Relaxed structures from a DFT study of interstitial Si at the Lomer edge dislocation in Si (Fd-3m)

They can include metastable forms and reference structures, such as a clean host or a free molecule. Learned potentials proposed many of the starting structures, and made any amorphous part.

The defect in the dipole's cell (Si561, charge -1, net moment 1 μB), relaxed in r2SCAN:
561
Lattice="19.118 -19.3038 -1.9265 19.1181 19.3038 1.9234 0 0 15.3992" pbc="T T T"
Si 19.205 -17.248 -0.004
Si 21.221 -15.865 -0.004
Si 17.39 -15.847 -0.004
Si 15.89 -11.693 -0.003
Si 19.629 -11.742 -0.004
Si 23.473 -11.727 -0.005
Si 12.125 -11.571 -0.003
Si 25.452 -10.36 -0.004
Si 14.047 -10.305 -0.003
Si 17.779 -10.327 -0.003
Si 21.551 -10.345 -0.004
Si 8.281 -6.479 -0.003
Si 12.117 -6.479 -0.004
Si 15.824 -6.316 -0.004
Si 19.527 -6.196 -0.005
Si 23.396 -6.162 -0.006
Si 31.338 -6.077 -0.033
Si 27.378 -6.014 0.012
Si 10.199 -5.242 -0.003
Si 6.501 -5.027 -0.003
Si 13.898 -5.028 -0.004
Si 17.572 -4.817 -0.004
Si 21.385 -4.8 -0.002
Si 33.394 -4.753 -0.009
Si 25.287 -4.732 -0.003
Si 29.41 -4.625 -0.022
Si 9.005 -1.246 -0.004
Si 11.385 -1.247 -0.003
Si 5.424 -0.764 -0.004
Si 14.962 -0.763 -0.005
Si 1.56 -0.707 -0.005
Si 18.818 -0.702 -0.006
Si 22.669 -0.652 -0.009
Si 35.933 -0.664 -0.009
Si 32.001 -0.573 0.009
Si 18.868 -18.591 1.924
Si 17.581 -14.491 1.921
Si 21.399 -14.494 1.921
Si 19.531 -13.11 1.921
Si 23.399 -13.131 1.92
Si 15.816 -13.011 1.918
Si 10.197 -9.021 1.921
Si 14.05 -9.019 1.921
Si 17.782 -8.99 1.921
Si 21.553 -8.953 1.92
Si 25.455 -8.924 1.92
Si 29.325 -8.919 1.92
Si 8.268 -7.753 1.922
Si 12.127 -7.754 1.921
Si 15.892 -7.629 1.921
Si 19.624 -7.564 1.921
Si 23.47 -7.563 1.92
Si 27.386 -7.476 1.92
Si 10.198 -3.997 1.922
Si 6.6 -3.728 1.922
Si 13.797 -3.727 1.922
Si 17.359 -3.462 1.921
Si 21.147 -3.428 1.921
Si 25.008 -3.359 1.921
Si 33.69 -3.379 1.92
Si 29.82 -3.307 1.921
Si 8.515 -2.481 1.922
Si 11.881 -2.48 1.922
Si 5.015 -2.098 1.923
Si 15.382 -2.097 1.921
Si 19.151 -2.045 1.921
Si 22.967 -2.012 1.921
Si 31.843 -1.991 1.92
Si 35.7 -2.026 1.92
Si 26.545 -1.634 1.921
Si 28.809 -1.243 1.921
Si 7.943 1.899 1.922
Si 12.44 1.898 1.922
Si 3.946 2.025 1.923
Si 16.433 2.028 1.921
Si 20.284 2.065 1.921
Si 24.04 2.145 1.921
Si 34.525 2.092 1.92
Si 30.968 2.425 1.92
Si 27.611 2.453 1.921
Si 10.192 3.116 1.922
Si 6.049 3.347 1.922
Si 14.333 3.347 1.922
Si 18.273 3.444 1.921
Si 22.076 3.494 1.921
Si 25.693 3.711 1.92
Si 32.895 3.683 1.92
Si 29.301 3.968 1.92
Si 8.261 7.492 1.922
Si 12.133 7.489 1.921
Si 16.039 7.569 1.921
Si 19.873 7.572 1.921
Si 23.613 7.621 1.921
Si 27.382 7.735 1.92
Si 10.2 8.935 1.922
Si 14.065 8.933 1.92
Si 17.955 8.962 1.921
Si 21.726 8.983 1.921
Si 25.461 9.002 1.921
Si 29.313 9.001 1.92
Si 23.694 12.988 1.919
Si 16.148 13.122 1.912
Si 19.999 13.103 1.918
Si 18.144 14.495 1.92
Si 21.948 14.486 1.921
Si 19.209 -17.247 3.848
Si 21.223 -15.864 3.847
Si 17.394 -15.844 3.848
Si 15.889 -11.694 3.843
Si 19.629 -11.742 3.845
Si 23.473 -11.727 3.845
Si 12.126 -11.571 3.845
Si 25.452 -10.36 3.845
Si 14.047 -10.304 3.846
Si 17.778 -10.328 3.845
Si 21.551 -10.345 3.845
Si 8.281 -6.479 3.848
Si 12.118 -6.479 3.847
Si 15.824 -6.317 3.847
Si 19.527 -6.196 3.846
Si 23.396 -6.162 3.847
Si 27.378 -6.014 3.829
Si 10.199 -5.242 3.847
Si 6.501 -5.027 3.848
Si 13.898 -5.028 3.847
Si 17.571 -4.817 3.846
Si 21.385 -4.8 3.843
Si 33.393 -4.752 3.849
Si 25.287 -4.732 3.844
Si 9.005 -1.246 3.847
Si 11.385 -1.247 3.848
Si 5.424 -0.764 3.849
Si 14.962 -0.763 3.847
Si 1.56 -0.707 3.85
Si 18.817 -0.702 3.849
Si 35.933 -0.664 3.849
Si 32.001 -0.574 3.832
Si 7.553 0.547 3.848
Si 12.832 0.548 3.848
Si 3.618 0.671 3.849
Si 16.762 0.675 3.848
Si 20.622 0.721 3.847
Si 34.113 0.76 3.847
Si 28.094 1.195 3.835
Si 30.475 1.172 3.839
Si 10.193 4.578 3.847
Si 6.174 4.746 3.847
Si 14.212 4.745 3.848
Si 18.102 4.812 3.848
Si 25.603 5.016 3.845
Si 33.006 4.999 3.839
Si 29.309 5.217 3.844
Si 8.234 6.044 3.847
Si 12.154 6.042 3.847
Si 16.106 6.17 3.848
Si 19.96 6.212 3.848
Si 23.678 6.309 3.846
Si 27.391 6.459 3.845
Si 31.228 6.455 3.844
Si 17.964 10.348 3.847
Si 21.731 10.318 3.846
Si 25.463 10.287 3.846
Si 14.073 10.365 3.847
Si 16.053 11.734 3.847
Si 19.89 11.741 3.847
Si 23.622 11.677 3.846
Si 12.156 11.815 3.847
Si 22.162 15.839 3.846
Si 18.388 15.858 3.846
Si 20.368 17.251 3.846
Si 31.337 -6.077 3.873
Si 29.41 -4.625 3.863
Si 22.669 -0.652 3.852
Si 26.435 -0.419 3.906
Si 24.392 0.876 3.904
Si 21.903 4.84 3.851
Si 29.318 -3.092 5.735
Si 27.016 -1.866 5.735
Si 18.856 -18.593 5.772
Si 17.583 -14.489 5.771
Si 21.4 -14.493 5.771
Si 19.533 -13.108 5.771
Si 23.4 -13.13 5.771
Si 15.822 -13.005 5.771
Si 10.198 -9.021 5.771
Si 14.049 -9.021 5.772
Si 17.781 -8.992 5.771
Si 21.552 -8.954 5.771
Si 25.457 -8.92 5.767
Si 29.322 -8.916 5.769
Si 8.269 -7.753 5.772
Si 12.128 -7.754 5.772
Si 15.891 -7.631 5.772
Si 19.623 -7.566 5.77
Si 23.467 -7.565 5.77
Si 27.386 -7.462 5.76
Si 10.196 -3.996 5.772
Si 6.589 -3.725 5.773
Si 13.804 -3.726 5.772
Si 17.381 -3.461 5.771
Si 21.203 -3.432 5.77
Si 25.147 -3.334 5.766
Si 33.482 -3.345 5.769
Si 8.508 -2.48 5.772
Si 11.884 -2.481 5.773
Si 4.996 -2.099 5.773
Si 15.395 -2.098 5.771
Si 19.185 -2.049 5.771
Si 23.038 -2.012 5.767
Si 35.585 -2.02 5.77
Si 31.584 -1.899 5.764
Si 7.943 1.899 5.773
Si 12.441 1.898 5.773
Si 3.947 2.025 5.774
Si 16.434 2.027 5.774
Si 20.285 2.065 5.775
Si 34.53 2.096 5.769
Si 24.025 2.169 5.818
Si 30.998 2.439 5.751
Si 27.603 2.462 5.756
Si 10.192 3.116 5.773
Si 6.049 3.348 5.772
Si 14.333 3.348 5.774
Si 18.274 3.443 5.774
Si 22.063 3.511 5.796
Si 25.69 3.724 5.777
Si 32.913 3.702 5.768
Si 29.307 3.962 5.764
Si 8.261 7.493 5.772
Si 12.133 7.489 5.773
Si 16.039 7.57 5.774
Si 19.873 7.573 5.774
Si 23.614 7.621 5.771
Si 27.383 7.737 5.769
Si 10.2 8.935 5.772
Si 14.065 8.933 5.775
Si 17.955 8.962 5.774
Si 21.727 8.984 5.771
Si 25.461 9.003 5.771
Si 29.314 9.002 5.769
Si 23.695 12.988 5.772
Si 16.147 13.124 5.781
Si 19.999 13.104 5.774
Si 18.144 14.495 5.773
Si 21.948 14.486 5.772
Si 19.204 -17.249 7.696
Si 21.22 -15.864 7.696
Si 17.391 -15.845 7.695
Si 15.892 -11.692 7.696
Si 19.63 -11.741 7.696
Si 23.474 -11.725 7.694
Si 12.126 -11.572 7.697
Si 25.453 -10.356 7.694
Si 10.199 -10.3 7.697
Si 14.048 -10.305 7.697
Si 17.78 -10.327 7.696
Si 21.551 -10.344 7.696
Si 8.278 -6.478 7.697
Si 12.116 -6.479 7.697
Si 15.825 -6.317 7.697
Si 19.527 -6.197 7.696
Si 23.394 -6.162 7.695
Si 27.353 -6.02 7.69
Si 31.278 -6.027 7.69
Si 10.197 -5.242 7.697
Si 6.496 -5.027 7.698
Si 13.898 -5.029 7.697
Si 17.574 -4.819 7.696
Si 21.388 -4.805 7.695
Si 25.284 -4.732 7.692
Si 33.346 -4.739 7.694
Si 29.312 -4.551 7.678
Si 9.005 -1.246 7.697
Si 11.386 -1.247 7.697
Si 5.417 -0.765 7.698
Si 14.971 -0.765 7.696
Si 1.548 -0.708 7.698
Si 18.839 -0.706 7.697
Si 22.71 -0.662 7.695
Si 35.91 -0.667 7.695
Si 26.648 -0.539 7.684
Si 31.963 -0.549 7.691
Si 7.55 0.546 7.697
Si 12.838 0.546 7.697
Si 3.611 0.67 7.698
Si 16.775 0.672 7.696
Si 20.647 0.716 7.695
Si 24.508 0.784 7.696
Si 34.099 0.763 7.693
Si 28.111 1.245 7.689
Si 30.496 1.234 7.691
Si 10.193 4.579 7.698
Si 6.174 4.747 7.697
Si 14.212 4.745 7.699
Si 18.103 4.813 7.699
Si 21.898 4.849 7.715
Si 25.604 5.026 7.698
Si 33.013 5.007 7.692
Si 29.313 5.219 7.686
Si 8.234 6.044 7.697
Si 12.154 6.042 7.698
Si 16.106 6.17 7.699
Si 19.955 6.218 7.706
Si 23.676 6.314 7.7
Si 27.396 6.463 7.695
Si 31.231 6.458 7.693
Si 17.965 10.349 7.7
Si 21.732 10.318 7.697
Si 25.465 10.287 7.696
Si 14.08 10.352 7.711
Si 16.054 11.729 7.704
Si 19.891 11.739 7.699
Si 23.623 11.676 7.697
Si 12.168 11.798 7.713
Si 22.129 15.843 7.697
Si 18.307 15.868 7.697
Si 20.322 17.252 7.697
Si 18.856 -18.593 9.62
Si 17.583 -14.489 9.62
Si 21.401 -14.492 9.62
Si 19.533 -13.109 9.62
Si 23.401 -13.128 9.62
Si 15.822 -13.005 9.622
Si 10.197 -9.021 9.623
Si 14.049 -9.02 9.622
Si 17.781 -8.991 9.622
Si 21.551 -8.953 9.62
Si 25.452 -8.922 9.62
Si 29.314 -8.913 9.62
Si 8.267 -7.753 9.623
Si 12.127 -7.754 9.622
Si 15.891 -7.63 9.621
Si 19.623 -7.565 9.621
Si 23.467 -7.563 9.62
Si 27.378 -7.466 9.62
Si 10.196 -3.996 9.622
Si 6.587 -3.725 9.622
Si 13.805 -3.726 9.621
Si 17.385 -3.461 9.621
Si 21.21 -3.433 9.62
Si 25.158 -3.337 9.62
Si 33.468 -3.342 9.62
Si 29.311 -3.105 9.62
Si 8.508 -2.48 9.621
Si 11.884 -2.481 9.622
Si 4.992 -2.099 9.622
Si 15.398 -2.099 9.621
Si 19.192 -2.051 9.621
Si 23.049 -2.015 9.62
Si 35.575 -2.02 9.62
Si 27.046 -1.883 9.62
Si 31.572 -1.895 9.62
Si 7.942 1.898 9.622
Si 12.445 1.897 9.621
Si 3.944 2.024 9.622
Si 16.442 2.025 9.621
Si 20.3 2.058 9.62
Si 24.089 2.109 9.621
Si 34.523 2.095 9.619
Si 27.618 2.469 9.62
Si 30.994 2.462 9.62
Si 10.193 3.115 9.622
Si 6.048 3.347 9.621
Si 14.338 3.346 9.622
Si 18.285 3.438 9.62
Si 22.102 3.473 9.621
Si 25.699 3.721 9.62
Si 32.917 3.709 9.62
Si 29.309 3.983 9.62
Si 8.26 7.494 9.622
Si 12.13 7.49 9.623
Si 16.04 7.567 9.628
Si 19.865 7.584 9.623
Si 23.613 7.627 9.622
Si 27.388 7.737 9.62
Si 10.196 8.939 9.621
Si 14.067 8.927 9.631
Si 17.949 8.967 9.625
Si 21.725 8.987 9.622
Si 25.465 9.003 9.621
Si 23.687 12.99 9.621
Si 16.118 13.138 9.623
Si 19.984 13.108 9.622
Si 18.121 14.498 9.622
Si 21.936 14.486 9.621
Si 19.209 -17.247 11.543
Si 21.223 -15.863 11.544
Si 17.394 -15.845 11.544
Si 15.889 -11.695 11.549
Si 19.629 -11.742 11.545
Si 23.474 -11.726 11.546
Si 12.126 -11.571 11.548
Si 25.453 -10.357 11.547
Si 14.047 -10.305 11.547
Si 17.778 -10.329 11.547
Si 21.55 -10.345 11.545
Si 8.278 -6.477 11.547
Si 12.116 -6.478 11.546
Si 15.825 -6.316 11.546
Si 19.527 -6.196 11.545
Si 23.394 -6.162 11.546
Si 31.278 -6.027 11.55
Si 10.197 -5.242 11.547
Si 6.496 -5.027 11.547
Si 13.898 -5.028 11.546
Si 17.574 -4.818 11.546
Si 21.389 -4.804 11.546
Si 25.284 -4.732 11.548
Si 33.346 -4.739 11.546
Si 9.005 -1.246 11.546
Si 11.386 -1.247 11.546
Si 5.417 -0.765 11.547
Si 14.971 -0.765 11.545
Si 1.548 -0.708 11.546
Si 18.839 -0.706 11.545
Si 22.71 -0.661 11.546
Si 35.91 -0.667 11.544
Si 31.963 -0.549 11.548
Si 7.55 0.546 11.546
Si 12.838 0.546 11.546
Si 3.611 0.67 11.547
Si 16.776 0.672 11.545
Si 20.647 0.716 11.546
Si 24.508 0.783 11.545
Si 34.099 0.763 11.545
Si 30.495 1.234 11.549
Si 10.193 4.578 11.546
Si 6.174 4.747 11.546
Si 14.212 4.744 11.546
Si 18.107 4.807 11.544
Si 21.899 4.847 11.527
Si 25.605 5.025 11.543
Si 33.014 5.007 11.548
Si 8.233 6.044 11.546
Si 12.152 6.041 11.546
Si 16.112 6.161 11.545
Si 19.957 6.214 11.537
Si 23.677 6.312 11.542
Si 27.397 6.462 11.546
Si 31.231 6.457 11.547
Si 21.727 10.321 11.547
Si 25.462 10.288 11.546
Si 14.059 10.375 11.547
Si 17.955 10.355 11.548
Si 16.04 11.739 11.548
Si 19.884 11.742 11.547
Si 23.62 11.677 11.545
Si 12.133 11.835 11.547
Si 22.124 15.843 11.546
Si 18.298 15.868 11.546
Si 20.316 17.251 11.546
Si 27.353 -6.02 11.55
Si 29.312 -4.551 11.562
Si 26.648 -0.539 11.556
Si 28.11 1.245 11.551
Si 29.313 5.218 11.554
Si 24.026 2.169 13.423
Si 22.064 3.51 13.447
Si 18.868 -18.591 13.468
Si 17.581 -14.491 13.471
Si 21.399 -14.494 13.47
Si 19.531 -13.11 13.47
Si 23.399 -13.13 13.47
Si 15.816 -13.011 13.474
Si 10.197 -9.021 13.471
Si 14.049 -9.02 13.471
Si 17.781 -8.991 13.471
Si 21.551 -8.955 13.47
Si 25.457 -8.92 13.473
Si 29.322 -8.916 13.471
Si 8.268 -7.754 13.471
Si 12.127 -7.754 13.471
Si 15.891 -7.63 13.471
Si 19.623 -7.565 13.47
Si 23.467 -7.565 13.47
Si 27.386 -7.462 13.48
Si 10.196 -3.996 13.471
Si 6.589 -3.725 13.471
Si 13.804 -3.726 13.471
Si 17.381 -3.46 13.47
Si 21.203 -3.432 13.471
Si 25.146 -3.333 13.474
Si 33.482 -3.345 13.471
Si 29.318 -3.092 13.505
Si 8.508 -2.48 13.471
Si 11.884 -2.481 13.471
Si 4.996 -2.098 13.472
Si 15.395 -2.098 13.471
Si 19.185 -2.049 13.471
Si 23.038 -2.011 13.473
Si 35.585 -2.02 13.469
Si 27.015 -1.866 13.505
Si 31.584 -1.899 13.477
Si 7.943 1.898 13.471
Si 12.441 1.897 13.47
Si 3.947 2.025 13.471
Si 16.434 2.027 13.469
Si 20.287 2.063 13.468
Si 34.53 2.096 13.47
Si 30.998 2.439 13.489
Si 27.603 2.461 13.485
Si 10.192 3.115 13.471
Si 6.049 3.348 13.471
Si 14.333 3.347 13.47
Si 18.276 3.439 13.47
Si 25.69 3.724 13.464
Si 32.913 3.702 13.472
Si 29.307 3.962 13.476
Si 8.26 7.493 13.471
Si 12.131 7.489 13.47
Si 16.042 7.565 13.464
Si 19.874 7.571 13.466
Si 23.615 7.62 13.469
Si 27.383 7.736 13.471
Si 10.196 8.938 13.472
Si 14.068 8.926 13.461
Si 17.956 8.959 13.467
Si 21.727 8.982 13.469
Si 25.461 9.002 13.47
Si 29.314 9.001 13.471
Si 23.687 12.99 13.47
Si 16.118 13.138 13.471
Si 19.983 13.109 13.471
Si 18.121 14.498 13.471
Si 21.936 14.486 13.471
Si 26.436 -0.419 15.335
Si 24.392 0.876 15.337
Si 7.553 0.547 15.396
Si 12.832 0.547 15.396
Si 3.618 0.671 15.396
Si 16.762 0.675 15.394
Si 20.623 0.719 15.395
Si 34.113 0.76 15.391
Si 28.095 1.195 15.407
Si 30.475 1.172 15.401
Si 10.193 4.578 15.396
Si 6.173 4.746 15.396
Si 14.212 4.745 15.395
Si 18.102 4.812 15.394
Si 21.903 4.839 15.391
Si 25.602 5.016 15.395
Si 33.006 4.999 15.401
Si 29.309 5.217 15.396
Si 8.233 6.044 15.396
Si 12.154 6.042 15.395
Si 16.106 6.17 15.394
Si 19.96 6.211 15.393
Si 23.677 6.308 15.395
Si 27.391 6.459 15.395
Si 31.228 6.455 15.396
Si 17.967 10.344 15.391
Si 21.732 10.316 15.393
Si 25.463 10.286 15.395
Si 14.081 10.351 15.382
Si 16.056 11.726 15.388
Si 19.892 11.738 15.393
Si 23.623 11.675 15.394
Si 12.169 11.797 15.38
Si 22.129 15.843 15.395
Si 18.307 15.868 15.395
Si 20.322 17.252 15.395
